Relaxed structures from a DFT study of W on Mo's site at the coherent twin boundary on (112) in Mo (Im-3m)

They can include metastable forms and reference structures, such as a clean host or a free molecule. Learned potentials proposed many of the starting structures, and made any amorphous part.

A guest at one site (Mo167W), relaxed in r2SCAN with the slip held:
168
Lattice="0 -8.9119 0 8.1861 4.4559 0 0 0 36.1514" pbc="T T T"
Mo 0.909 -6.684 1.232
Mo 3.638 -6.684 1.232
Mo 0.909 -2.228 1.232
Mo 3.638 -2.228 1.232
Mo 6.366 -2.228 1.232
Mo 6.366 2.228 1.232
Mo 2.728 -4.456 2.519
Mo 5.457 -4.456 2.519
Mo 2.728 0 2.519
Mo 5.457 0 2.519
Mo 8.185 0 2.518
Mo 8.185 4.456 2.518
Mo 1.824 -6.684 3.809
Mo 1.824 -2.228 3.809
Mo 4.553 -2.228 3.809
Mo 7.282 -2.228 3.809
Mo 4.552 2.228 3.81
Mo 7.282 2.228 3.809
Mo 0.919 -4.455 5.087
Mo 3.649 -4.456 5.088
Mo 6.377 -4.456 5.089
Mo 0.919 -0.001 5.087
Mo 3.649 0 5.088
Mo 6.377 0 5.089
Mo 2.722 -6.684 6.376
Mo 2.724 -2.228 6.375
Mo 5.451 -2.228 6.374
Mo 8.18 -2.228 6.374
Mo 5.453 2.228 6.376
Mo 8.181 2.228 6.376
Mo 1.824 -4.456 7.628
Mo 4.553 -4.456 7.63
Mo 7.282 -4.454 7.63
Mo 1.824 0 7.628
Mo 4.553 0 7.63
Mo 7.282 -0.002 7.63
W 0.899 -6.684 8.986
Mo 3.629 -6.684 8.986
Mo 0.9 -2.228 8.986
Mo 3.626 -2.228 8.986
Mo 6.353 -2.228 8.986
Mo 6.36 2.228 8.986
Mo 1.824 -4.456 10.344
Mo 4.553 -4.456 10.342
Mo 7.282 -4.454 10.342
Mo 1.824 0 10.344
Mo 4.553 0 10.342
Mo 7.282 -0.002 10.342
Mo 2.722 -6.684 11.596
Mo 2.724 -2.228 11.597
Mo 5.451 -2.228 11.598
Mo 8.18 -2.228 11.598
Mo 5.453 2.228 11.596
Mo 8.181 2.228 11.596
Mo 0.919 -4.455 12.885
Mo 3.649 -4.456 12.884
Mo 6.377 -4.456 12.883
Mo 0.919 -0.001 12.885
Mo 3.649 0 12.884
Mo 6.377 0 12.883
Mo 1.824 -6.684 14.163
Mo 1.824 -2.228 14.163
Mo 4.553 -2.228 14.163
Mo 7.282 -2.228 14.163
Mo 4.552 2.228 14.162
Mo 7.282 2.228 14.162
Mo 2.728 -4.456 15.453
Mo 5.457 -4.456 15.453
Mo 2.728 0 15.453
Mo 5.457 0 15.453
Mo 8.185 0 15.454
Mo 8.185 4.456 15.454
Mo 0.909 -6.684 16.74
Mo 3.638 -6.684 16.74
Mo 0.909 -2.228 16.74
Mo 3.638 -2.228 16.74
Mo 6.366 -2.228 16.74
Mo 6.366 2.228 16.74
Mo 1.819 -4.456 18.024
Mo 4.548 -4.456 18.024
Mo 7.276 -4.456 18.024
Mo 1.819 0 18.024
Mo 4.548 0 18.024
Mo 7.276 0 18.024
Mo 0 -6.684 19.309
Mo 2.729 -6.684 19.309
Mo 0 -2.228 19.309
Mo 2.729 -2.228 19.309
Mo 5.458 -2.228 19.309
Mo 5.458 2.228 19.309
Mo 0.91 -4.456 20.595
Mo 3.639 -4.456 20.595
Mo 6.368 -4.456 20.595
Mo 0.91 0 20.595
Mo 3.639 0 20.595
Mo 6.368 0 20.595
Mo 1.814 -6.684 21.886
Mo 1.814 -2.228 21.886
Mo 4.542 -2.228 21.886
Mo 7.271 -2.228 21.886
Mo 4.543 2.228 21.886
Mo 7.271 2.228 21.886
Mo 2.719 -4.456 23.165
Mo 5.447 -4.456 23.165
Mo 8.176 -4.456 23.165
Mo 2.719 0 23.165
Mo 5.447 0 23.165
Mo 8.176 0 23.165
Mo 0.915 -6.684 24.452
Mo 3.644 -6.684 24.452
Mo 0.915 -2.228 24.452
Mo 3.644 -2.228 24.452
Mo 6.373 -2.228 24.452
Mo 6.373 2.228 24.452
Mo 1.814 -4.456 25.705
Mo 4.543 -4.456 25.706
Mo 7.272 -4.456 25.705
Mo 1.814 0 25.705
Mo 4.543 0 25.706
Mo 7.272 0 25.705
Mo 0.01 -6.684 27.062
Mo 2.739 -6.684 27.062
Mo 0.01 -2.228 27.062
Mo 2.739 -2.228 27.062
Mo 5.468 -2.228 27.062
Mo 5.468 2.228 27.062
Mo 1.814 -4.456 28.418
Mo 4.543 -4.456 28.418
Mo 7.272 -4.456 28.418
Mo 1.814 0 28.418
Mo 4.543 0 28.418
Mo 7.272 0 28.418
Mo 0.915 -6.684 29.672
Mo 3.644 -6.684 29.672
Mo 0.915 -2.228 29.672
Mo 3.644 -2.228 29.672
Mo 6.373 -2.228 29.672
Mo 6.373 2.228 29.672
Mo 2.719 -4.456 30.959
Mo 5.447 -4.456 30.959
Mo 8.176 -4.456 30.959
Mo 2.719 0 30.959
Mo 5.447 0 30.959
Mo 8.176 0 30.959
Mo 1.814 -6.684 32.238
Mo 1.814 -2.228 32.238
Mo 4.542 -2.228 32.238
Mo 7.271 -2.228 32.238
Mo 4.543 2.228 32.238
Mo 7.271 2.228 32.238
Mo 0.91 -4.456 33.528
Mo 3.639 -4.456 33.528
Mo 6.368 -4.456 33.528
Mo 0.91 0 33.528
Mo 3.639 0 33.528
Mo 6.368 0 33.528
Mo 0 -6.684 34.815
Mo 2.729 -6.684 34.815
Mo 0 -2.228 34.815
Mo 2.729 -2.228 34.815
Mo 5.458 -2.228 34.815
Mo 5.458 2.228 34.815
Mo 1.819 -4.456 36.099
Mo 4.548 -4.456 36.099
Mo 7.276 -4.456 36.099
Mo 1.819 0 36.099
Mo 4.548 0 36.099
Mo 7.276 0 36.099

A guest at one site (Mo167W), relaxed in r2SCAN with the slip held:
168
Lattice="0 -8.9119 0 8.1861 4.4559 0 0 0 36.1514" pbc="T T T"
Mo 0.908 -6.684 1.231
Mo 3.637 -6.684 1.231
Mo 0.908 -2.228 1.231
Mo 3.637 -2.228 1.231
Mo 6.366 -2.227 1.232
Mo 6.366 2.227 1.232
Mo 2.728 -4.456 2.518
Mo 5.456 -4.456 2.518
Mo 2.728 0 2.517
Mo 5.456 0 2.519
Mo 8.185 0 2.518
Mo 8.185 4.456 2.517
Mo 1.824 -6.683 3.807
Mo 1.824 -2.229 3.807
Mo 4.553 -2.228 3.808
Mo 7.281 -2.228 3.809
Mo 4.553 2.228 3.808
Mo 7.281 2.228 3.809
Mo 0.92 -4.456 5.088
Mo 3.649 -4.456 5.088
Mo 6.376 -4.456 5.087
Mo 0.918 0 5.085
Mo 3.649 0 5.089
Mo 6.378 0 5.088
Mo 2.724 -6.683 6.373
Mo 2.724 -2.229 6.373
Mo 5.453 -2.229 6.375
Mo 8.182 -2.228 6.376
Mo 5.453 2.229 6.375
Mo 8.182 2.228 6.376
Mo 1.825 -4.456 7.631
Mo 4.552 -4.456 7.629
Mo 7.283 -4.456 7.63
W 1.825 0 7.629
Mo 4.556 0 7.629
Mo 7.284 0 7.629
Mo 0.9 -6.685 8.985
Mo 3.626 -6.687 8.987
Mo 0.9 -2.227 8.985
Mo 3.626 -2.225 8.987
Mo 6.356 -2.228 8.987
Mo 6.356 2.228 8.987
Mo 1.823 -4.456 10.344
Mo 4.552 -4.456 10.342
Mo 7.278 -4.456 10.346
Mo 1.823 0 10.348
Mo 4.555 0 10.344
Mo 7.282 0 10.342
Mo 2.723 -6.683 11.598
Mo 2.723 -2.229 11.598
Mo 5.451 -2.228 11.597
Mo 8.179 -2.228 11.599
Mo 5.451 2.228 11.597
Mo 8.179 2.228 11.599
Mo 0.919 -4.456 12.884
Mo 3.648 -4.456 12.884
Mo 6.376 -4.456 12.884
Mo 0.919 0 12.886
Mo 3.648 0 12.885
Mo 6.376 0 12.884
Mo 1.824 -6.684 14.164
Mo 1.824 -2.228 14.164
Mo 4.553 -2.228 14.163
Mo 7.281 -2.228 14.163
Mo 4.553 2.228 14.163
Mo 7.281 2.228 14.163
Mo 2.728 -4.456 15.454
Mo 5.456 -4.456 15.454
Mo 2.728 0 15.454
Mo 5.456 0 15.454
Mo 8.185 0 15.454
Mo 8.185 4.456 15.454
Mo 0.909 -6.684 16.74
Mo 3.638 -6.684 16.74
Mo 0.909 -2.228 16.74
Mo 3.638 -2.228 16.74
Mo 6.366 -2.228 16.741
Mo 6.366 2.228 16.741
Mo 1.819 -4.456 18.025
Mo 4.548 -4.456 18.025
Mo 7.276 -4.456 18.025
Mo 1.819 0 18.025
Mo 4.548 0 18.025
Mo 7.276 0 18.025
Mo 0.001 -6.684 19.309
Mo 2.729 -6.684 19.309
Mo 0.001 -2.228 19.309
Mo 2.729 -2.228 19.309
Mo 5.458 -2.228 19.309
Mo 5.458 2.228 19.309
Mo 0.911 -4.456 20.595
Mo 3.639 -4.456 20.595
Mo 6.368 -4.456 20.595
Mo 0.911 0 20.595
Mo 3.639 0 20.595
Mo 6.368 0 20.595
Mo 1.814 -6.684 21.886
Mo 1.814 -2.228 21.886
Mo 4.543 -2.228 21.886
Mo 7.272 -2.228 21.886
Mo 4.543 2.228 21.886
Mo 7.272 2.228 21.886
Mo 2.719 -4.456 23.165
Mo 5.448 -4.456 23.165
Mo 8.177 -4.456 23.165
Mo 2.719 0 23.165
Mo 5.448 0 23.165
Mo 8.177 0 23.165
Mo 0.916 -6.684 24.452
Mo 3.644 -6.684 24.452
Mo 0.916 -2.228 24.452
Mo 3.644 -2.228 24.452
Mo 6.373 -2.228 24.452
Mo 6.373 2.228 24.452
Mo 1.815 -4.456 25.705
Mo 4.543 -4.456 25.705
Mo 7.272 -4.456 25.705
Mo 1.815 0 25.705
Mo 4.543 0 25.705
Mo 7.272 0 25.705
Mo 0.011 -6.684 27.062
Mo 2.739 -6.684 27.062
Mo 0.011 -2.228 27.062
Mo 2.739 -2.228 27.062
Mo 5.468 -2.228 27.062
Mo 5.468 2.228 27.062
Mo 1.814 -4.456 28.418
Mo 4.543 -4.456 28.418
Mo 7.272 -4.456 28.418
Mo 1.814 0 28.418
Mo 4.543 0 28.418
Mo 7.272 0 28.418
Mo 0.915 -6.684 29.671
Mo 3.644 -6.684 29.671
Mo 0.915 -2.228 29.671
Mo 3.644 -2.228 29.671
Mo 6.373 -2.228 29.671
Mo 6.373 2.228 29.671
Mo 2.718 -4.456 30.958
Mo 5.447 -4.456 30.958
Mo 8.176 -4.456 30.958
Mo 2.718 0 30.958
Mo 5.447 0 30.958
Mo 8.176 0 30.958
Mo 1.813 -6.684 32.237
Mo 1.813 -2.228 32.237
Mo 4.542 -2.228 32.237
Mo 7.271 -2.228 32.237
Mo 4.542 2.228 32.237
Mo 7.271 2.228 32.237
Mo 0.91 -4.456 33.528
Mo 3.639 -4.456 33.528
Mo 6.367 -4.456 33.528
Mo 0.91 0 33.527
Mo 3.639 0 33.528
Mo 6.367 0 33.528
Mo 0 -6.684 34.814
Mo 2.729 -6.684 34.814
Mo 0 -2.228 34.814
Mo 2.729 -2.228 34.814
Mo 5.457 -2.228 34.814
Mo 5.457 2.228 34.814
Mo 1.819 -4.456 36.098
Mo 4.548 -4.456 36.098
Mo 7.276 -4.456 36.098
Mo 1.819 0 36.098
Mo 4.547 0 36.098
Mo 7.276 0 36.098

A guest at one site (Mo167W), relaxed in r2SCAN with the slip held:
168
Lattice="0 -8.9119 0 8.1861 4.4559 0 0 0 36.1514" pbc="T T T"
Mo 0.909 -6.684 1.232
Mo 3.638 -6.684 1.233
Mo 0.91 -2.228 1.232
Mo 3.638 -2.228 1.231
Mo 6.366 -2.228 1.23
Mo 6.367 2.228 1.232
Mo 2.728 -4.456 2.518
Mo 5.457 -4.456 2.519
Mo 2.728 0 2.518
Mo 5.457 0 2.519
Mo 8.185 0.001 2.517
Mo 8.185 4.455 2.517
Mo 1.824 -6.684 3.811
Mo 1.825 -2.228 3.809
Mo 4.552 -2.228 3.808
Mo 7.281 -2.228 3.807
Mo 4.554 2.228 3.809
Mo 7.282 2.228 3.809
Mo 0.92 -4.455 5.087
Mo 3.649 -4.455 5.089
Mo 6.377 -4.455 5.09
Mo 0.92 -0.001 5.087
Mo 3.649 -0.001 5.089
Mo 6.377 -0.001 5.09
Mo 2.724 -6.684 6.375
Mo 2.721 -2.228 6.375
Mo 5.45 -2.228 6.376
W 8.18 -2.228 6.377
Mo 5.451 2.228 6.375
Mo 8.18 2.228 6.376
Mo 1.822 -4.457 7.63
Mo 4.55 -4.457 7.63
Mo 7.279 -4.459 7.631
Mo 1.822 0.001 7.63
Mo 4.55 0.001 7.63
Mo 7.279 0.003 7.631
Mo 0.9 -6.684 8.988
Mo 3.629 -6.684 8.987
Mo 0.9 -2.228 8.988
Mo 3.628 -2.228 8.986
Mo 6.359 -2.228 8.984
Mo 6.357 2.228 8.988
Mo 1.825 -4.454 10.344
Mo 4.554 -4.456 10.343
Mo 7.283 -4.455 10.345
Mo 1.825 -0.002 10.344
Mo 4.554 0 10.343
Mo 7.283 -0.001 10.345
Mo 2.723 -6.684 11.596
Mo 2.724 -2.228 11.597
Mo 5.453 -2.228 11.595
Mo 8.181 -2.228 11.599
Mo 5.452 2.228 11.597
Mo 8.18 2.228 11.597
Mo 0.92 -4.456 12.884
Mo 3.649 -4.456 12.884
Mo 6.377 -4.456 12.884
Mo 0.92 0 12.884
Mo 3.649 0 12.884
Mo 6.377 0 12.884
Mo 1.825 -6.684 14.163
Mo 1.825 -2.228 14.163
Mo 4.553 -2.228 14.163
Mo 7.282 -2.228 14.163
Mo 4.553 2.228 14.163
Mo 7.282 2.228 14.163
Mo 2.728 -4.456 15.453
Mo 5.457 -4.456 15.454
Mo 2.728 0 15.453
Mo 5.457 0 15.454
Mo 8.185 0 15.454
Mo 8.185 4.456 15.454
Mo 0.909 -6.684 16.74
Mo 3.638 -6.684 16.74
Mo 0.909 -2.228 16.74
Mo 3.638 -2.228 16.74
Mo 6.366 -2.228 16.74
Mo 6.366 2.228 16.74
Mo 1.819 -4.456 18.024
Mo 4.548 -4.456 18.024
Mo 7.276 -4.456 18.024
Mo 1.819 0 18.024
Mo 4.548 0 18.024
Mo 7.276 0 18.024
Mo 0 -6.684 19.309
Mo 2.729 -6.684 19.309
Mo 0 -2.228 19.309
Mo 2.729 -2.228 19.309
Mo 5.458 -2.228 19.309
Mo 5.458 2.228 19.309
Mo 0.91 -4.456 20.595
Mo 3.639 -4.456 20.595
Mo 6.368 -4.456 20.595
Mo 0.91 0 20.595
Mo 3.639 0 20.595
Mo 6.368 0 20.595
Mo 1.814 -6.684 21.886
Mo 1.814 -2.228 21.886
Mo 4.542 -2.228 21.886
Mo 7.271 -2.228 21.886
Mo 4.542 2.228 21.886
Mo 7.271 2.228 21.886
Mo 2.718 -4.456 23.165
Mo 5.447 -4.456 23.165
Mo 8.176 -4.456 23.165
Mo 2.718 0 23.165
Mo 5.447 0 23.165
Mo 8.176 0 23.165
Mo 0.915 -6.684 24.451
Mo 3.644 -6.684 24.451
Mo 0.915 -2.228 24.451
Mo 3.644 -2.228 24.451
Mo 6.372 -2.228 24.451
Mo 6.372 2.228 24.451
Mo 1.814 -4.456 25.705
Mo 4.542 -4.456 25.705
Mo 7.271 -4.456 25.705
Mo 1.814 0 25.705
Mo 4.542 0 25.705
Mo 7.271 0 25.705
Mo 0.01 -6.684 27.061
Mo 2.738 -6.684 27.062
Mo 0.01 -2.228 27.061
Mo 2.738 -2.228 27.062
Mo 5.467 -2.228 27.061
Mo 5.467 2.228 27.061
Mo 1.814 -4.456 28.418
Mo 4.543 -4.456 28.418
Mo 7.272 -4.456 28.418
Mo 1.814 0 28.418
Mo 4.543 0 28.418
Mo 7.272 0 28.418
Mo 0.916 -6.684 29.671
Mo 3.644 -6.684 29.672
Mo 0.916 -2.228 29.671
Mo 3.644 -2.228 29.672
Mo 6.373 -2.228 29.672
Mo 6.373 2.228 29.671
Mo 2.719 -4.456 30.958
Mo 5.448 -4.456 30.958
Mo 8.177 -4.456 30.958
Mo 2.719 0 30.958
Mo 5.448 0 30.958
Mo 8.177 0 30.958
Mo 1.814 -6.684 32.237
Mo 1.814 -2.228 32.237
Mo 4.543 -2.228 32.237
Mo 7.272 -2.228 32.237
Mo 4.543 2.228 32.237
Mo 7.272 2.228 32.237
Mo 0.911 -4.456 33.528
Mo 3.64 -4.456 33.528
Mo 6.368 -4.456 33.528
Mo 0.911 0 33.528
Mo 3.64 0 33.528
Mo 6.368 0 33.528
Mo 0.001 -6.684 34.814
Mo 2.73 -6.684 34.815
Mo 0.001 -2.228 34.815
Mo 2.73 -2.228 34.814
Mo 5.458 -2.228 34.814
Mo 5.458 2.228 34.814
Mo 1.819 -4.456 36.099
Mo 4.548 -4.457 36.099
Mo 7.277 -4.456 36.099
Mo 1.819 0 36.099
Mo 4.548 0.001 36.099
Mo 7.277 0 36.099

A guest at one site (Mo167W), relaxed in r2SCAN with the slip held:
168
Lattice="0 -8.9119 0 8.1861 4.4559 0 0 0 36.1514" pbc="T T T"
W 0.909 -6.684 1.233
Mo 3.64 -6.684 1.233
Mo 0.909 -2.228 1.233
Mo 3.636 -2.228 1.232
Mo 6.364 -2.228 1.232
Mo 6.368 2.228 1.233
Mo 2.727 -4.457 2.519
Mo 5.455 -4.457 2.519
Mo 2.727 0.001 2.519
Mo 5.455 0.001 2.519
Mo 8.184 0.001 2.521
Mo 8.184 4.455 2.521
Mo 1.824 -6.684 3.812
Mo 1.824 -2.228 3.81
Mo 4.552 -2.228 3.81
Mo 7.282 -2.228 3.809
Mo 4.554 2.228 3.811
Mo 7.281 2.228 3.811
Mo 0.919 -4.455 5.091
Mo 3.648 -4.456 5.089
Mo 6.376 -4.456 5.089
Mo 0.919 -0.001 5.091
Mo 3.648 0 5.089
Mo 6.376 0 5.089
Mo 2.723 -6.684 6.377
Mo 2.723 -2.228 6.376
Mo 5.451 -2.228 6.376
Mo 8.18 -2.228 6.376
Mo 5.451 2.228 6.377
Mo 8.18 2.228 6.377
Mo 1.824 -4.456 7.631
Mo 4.553 -4.456 7.63
Mo 7.281 -4.456 7.631
Mo 1.824 0 7.631
Mo 4.553 0 7.63
Mo 7.281 0 7.631
Mo 0.899 -6.684 8.986
Mo 3.628 -6.684 8.987
Mo 0.899 -2.228 8.987
Mo 3.628 -2.228 8.986
Mo 6.357 -2.228 8.986
Mo 6.357 2.228 8.987
Mo 1.824 -4.456 10.343
Mo 4.553 -4.456 10.343
Mo 7.281 -4.456 10.342
Mo 1.824 0 10.343
Mo 4.553 0 10.343
Mo 7.281 0 10.342
Mo 2.723 -6.684 11.597
Mo 2.723 -2.228 11.597
Mo 5.451 -2.228 11.597
Mo 8.18 -2.228 11.597
Mo 5.451 2.228 11.597
Mo 8.18 2.228 11.597
Mo 0.919 -4.456 12.884
Mo 3.648 -4.456 12.884
Mo 6.377 -4.456 12.884
Mo 0.919 0 12.884
Mo 3.648 0 12.884
Mo 6.377 0 12.884
Mo 1.824 -6.684 14.163
Mo 1.824 -2.228 14.163
Mo 4.553 -2.228 14.163
Mo 7.282 -2.228 14.163
Mo 4.553 2.228 14.163
Mo 7.282 2.228 14.163
Mo 2.728 -4.456 15.453
Mo 5.457 -4.456 15.453
Mo 2.728 0 15.453
Mo 5.457 0 15.453
Mo 8.185 0 15.453
Mo 8.185 4.456 15.453
Mo 0.909 -6.684 16.74
Mo 3.638 -6.684 16.74
Mo 0.909 -2.228 16.74
Mo 3.638 -2.228 16.74
Mo 6.367 -2.228 16.74
Mo 6.367 2.228 16.74
Mo 1.819 -4.456 18.024
Mo 4.548 -4.456 18.024
Mo 7.277 -4.456 18.024
Mo 1.819 0 18.024
Mo 4.548 0 18.024
Mo 7.277 0 18.024
Mo 0 -6.684 19.308
Mo 2.729 -6.684 19.308
Mo 0 -2.228 19.308
Mo 2.729 -2.228 19.308
Mo 5.458 -2.228 19.308
Mo 5.458 2.228 19.308
Mo 0.91 -4.456 20.595
Mo 3.639 -4.456 20.595
Mo 6.368 -4.456 20.595
Mo 0.91 0 20.595
Mo 3.639 0 20.595
Mo 6.368 0 20.595
Mo 1.814 -6.684 21.885
Mo 1.814 -2.228 21.885
Mo 4.543 -2.228 21.885
Mo 7.271 -2.228 21.885
Mo 4.543 2.228 21.885
Mo 7.271 2.228 21.885
Mo 2.719 -4.456 23.164
Mo 5.448 -4.456 23.164
Mo 8.176 -4.456 23.164
Mo 2.719 0 23.164
Mo 5.448 0 23.164
Mo 8.176 0 23.164
Mo 0.916 -6.684 24.451
Mo 3.644 -6.684 24.451
Mo 0.916 -2.228 24.451
Mo 3.644 -2.228 24.451
Mo 6.373 -2.228 24.451
Mo 6.373 2.228 24.451
Mo 1.814 -4.456 25.705
Mo 4.543 -4.456 25.705
Mo 7.272 -4.456 25.705
Mo 1.814 0 25.705
Mo 4.543 0 25.705
Mo 7.272 0 25.705
Mo 0.01 -6.684 27.061
Mo 2.739 -6.684 27.061
Mo 0.01 -2.228 27.061
Mo 2.739 -2.228 27.061
Mo 5.468 -2.228 27.061
Mo 5.468 2.228 27.061
Mo 1.814 -4.456 28.417
Mo 4.543 -4.456 28.417
Mo 7.272 -4.456 28.417
Mo 1.814 0 28.417
Mo 4.543 0 28.417
Mo 7.272 0 28.417
Mo 0.916 -6.684 29.671
Mo 3.644 -6.684 29.672
Mo 0.916 -2.228 29.671
Mo 3.644 -2.228 29.671
Mo 6.373 -2.228 29.671
Mo 6.373 2.228 29.671
Mo 2.719 -4.456 30.958
Mo 5.448 -4.456 30.958
Mo 8.176 -4.456 30.958
Mo 2.719 0 30.958
Mo 5.448 0 30.958
Mo 8.176 0 30.958
Mo 1.814 -6.684 32.237
Mo 1.814 -2.228 32.237
Mo 4.543 -2.228 32.237
Mo 7.271 -2.228 32.236
Mo 4.543 2.228 32.238
Mo 7.272 2.228 32.237
Mo 0.91 -4.455 33.527
Mo 3.639 -4.456 33.528
Mo 6.368 -4.456 33.528
Mo 0.91 -0.001 33.527
Mo 3.639 0 33.528
Mo 6.368 0 33.528
Mo 0 -6.684 34.813
Mo 2.729 -6.684 34.816
Mo 0.001 -2.228 34.815
Mo 2.73 -2.228 34.814
Mo 5.457 -2.228 34.814
Mo 5.459 2.228 34.815
Mo 1.82 -4.455 36.098
Mo 4.549 -4.455 36.099
Mo 7.277 -4.455 36.1
Mo 1.82 -0.001 36.098
Mo 4.549 -0.001 36.099
Mo 7.277 -0.001 36.1

A guest at one site (Mo167W), relaxed in r2SCAN with the slip held:
168
Lattice="0 -8.9119 0 8.1861 4.4559 0 0 0 36.1514" pbc="T T T"
Mo 0.908 -6.683 1.234
Mo 3.637 -6.685 1.232
Mo 0.908 -2.229 1.234
Mo 3.637 -2.227 1.232
Mo 6.365 -2.227 1.233
Mo 6.365 2.227 1.233
Mo 2.727 -4.456 2.52
Mo 5.456 -4.456 2.519
Mo -0.001 0 2.518
Mo 2.728 0 2.521
Mo 5.457 0 2.521
Mo 8.184 0 2.521
Mo 1.824 -6.683 3.811
Mo 1.824 -2.229 3.811
Mo 4.553 -2.228 3.81
Mo 7.281 -2.228 3.81
Mo 4.553 2.228 3.81
Mo 7.281 2.228 3.81
Mo 0.919 -4.456 5.09
Mo 3.648 -4.456 5.089
Mo 6.376 -4.456 5.089
Mo 0.919 0 5.089
Mo 3.648 0 5.091
Mo 6.376 0 5.09
Mo 2.723 -6.684 6.377
Mo 2.723 -2.228 6.377
Mo 5.451 -2.228 6.376
Mo 8.18 -2.228 6.376
Mo 5.451 2.228 6.376
Mo 8.18 2.228 6.376
Mo 1.824 -4.456 7.631
Mo 4.553 -4.456 7.631
Mo 7.281 -4.456 7.63
Mo 1.824 0 7.631
Mo 4.552 0 7.631
Mo 7.281 0 7.631
Mo 0.899 -6.684 8.987
Mo 3.628 -6.684 8.987
Mo 0.899 -2.228 8.987
Mo 3.628 -2.228 8.987
Mo 6.357 -2.228 8.987
Mo 6.357 2.228 8.987
Mo 1.824 -4.456 10.342
Mo 4.552 -4.456 10.342
Mo 7.281 -4.456 10.342
Mo 1.824 0 10.343
Mo 4.552 0 10.342
Mo 7.281 0 10.342
Mo 2.723 -6.684 11.597
Mo 2.723 -2.228 11.597
Mo 5.451 -2.228 11.597
Mo 8.18 -2.228 11.597
Mo 5.451 2.228 11.597
Mo 8.18 2.228 11.597
Mo 0.919 -4.456 12.883
Mo 3.648 -4.456 12.883
Mo 6.376 -4.456 12.883
Mo 0.919 0 12.883
Mo 3.648 0 12.883
Mo 6.376 0 12.883
Mo 1.824 -6.684 14.162
Mo 1.824 -2.228 14.162
Mo 4.553 -2.228 14.162
Mo 7.282 -2.228 14.162
Mo 4.553 2.228 14.162
Mo 7.282 2.228 14.162
Mo 2.728 -4.456 15.453
Mo 5.456 -4.456 15.453
Mo 2.728 0 15.453
Mo 5.456 0 15.453
Mo 8.185 0 15.453
Mo 8.185 4.456 15.453
Mo 0.909 -6.684 16.739
Mo 3.638 -6.684 16.739
Mo 0.909 -2.228 16.739
Mo 3.638 -2.228 16.739
Mo 6.367 -2.228 16.739
Mo 6.367 2.228 16.739
Mo 1.819 -4.456 18.024
Mo 4.548 -4.456 18.024
Mo 7.276 -4.456 18.024
Mo 1.819 0 18.024
Mo 4.548 0 18.024
Mo 7.277 0 18.024
Mo 0 -6.684 19.308
Mo 2.729 -6.684 19.308
Mo 0 -2.228 19.308
Mo 2.729 -2.228 19.308
Mo 5.458 -2.228 19.308
Mo 5.458 2.228 19.308
Mo 0.91 -4.456 20.595
Mo 3.639 -4.456 20.595
Mo 6.368 -4.456 20.595
Mo 0.91 0 20.595
Mo 3.639 0 20.595
Mo 6.368 0 20.595
Mo 1.814 -6.684 21.885
Mo 1.814 -2.228 21.885
Mo 4.543 -2.228 21.885
Mo 7.272 -2.228 21.885
Mo 4.543 2.228 21.885
Mo 7.272 2.228 21.885
Mo 2.719 -4.456 23.164
Mo 5.448 -4.456 23.164
Mo 8.177 -4.456 23.164
Mo 2.719 0 23.164
Mo 5.448 0 23.164
Mo 8.177 0 23.164
Mo 0.916 -6.684 24.451
Mo 3.644 -6.684 24.451
Mo 0.916 -2.228 24.451
Mo 3.644 -2.228 24.451
Mo 6.373 -2.228 24.451
Mo 6.373 2.228 24.451
Mo 1.814 -4.456 25.705
Mo 4.543 -4.456 25.705
Mo 7.272 -4.456 25.705
Mo 1.814 0 25.705
Mo 4.543 0 25.705
Mo 7.272 0 25.705
Mo 0.01 -6.684 27.061
Mo 2.739 -6.684 27.061
Mo 0.01 -2.228 27.061
Mo 2.739 -2.228 27.061
Mo 5.468 -2.228 27.061
Mo 5.468 2.228 27.061
Mo 1.815 -4.456 28.417
Mo 4.543 -4.456 28.417
Mo 7.272 -4.456 28.417
Mo 1.815 0 28.417
Mo 4.543 0 28.417
Mo 7.272 0 28.417
Mo 0.916 -6.684 29.671
Mo 3.644 -6.684 29.671
Mo 0.916 -2.228 29.671
Mo 3.644 -2.228 29.671
Mo 6.373 -2.228 29.672
Mo 6.373 2.228 29.672
Mo 2.72 -4.456 30.958
Mo 5.448 -4.456 30.958
Mo 8.176 -4.456 30.957
Mo 2.719 0 30.958
Mo 5.448 0 30.959
Mo 8.177 0 30.959
Mo 1.814 -6.683 32.236
Mo 1.814 -2.229 32.236
Mo 4.543 -2.228 32.237
Mo 7.272 -2.228 32.238
Mo 4.543 2.228 32.237
Mo 7.272 2.228 32.238
Mo 0.911 -4.456 33.528
Mo 3.64 -4.456 33.527
Mo 6.367 -4.456 33.527
Mo 0.91 0 33.526
Mo 3.639 0 33.529
Mo 6.369 0 33.529
Mo 0.002 -6.685 34.815
Mo 2.73 -6.683 34.814
Mo 0.002 -2.227 34.815
Mo 2.73 -2.229 34.814
Mo 5.459 -2.229 34.815
Mo 5.459 2.229 34.815
Mo 1.819 -4.456 36.1
Mo 4.546 -4.456 36.099
Mo 7.274 -4.456 36.099
W 1.819 0 36.1
Mo 4.55 0 36.1
Mo 7.278 0 36.1
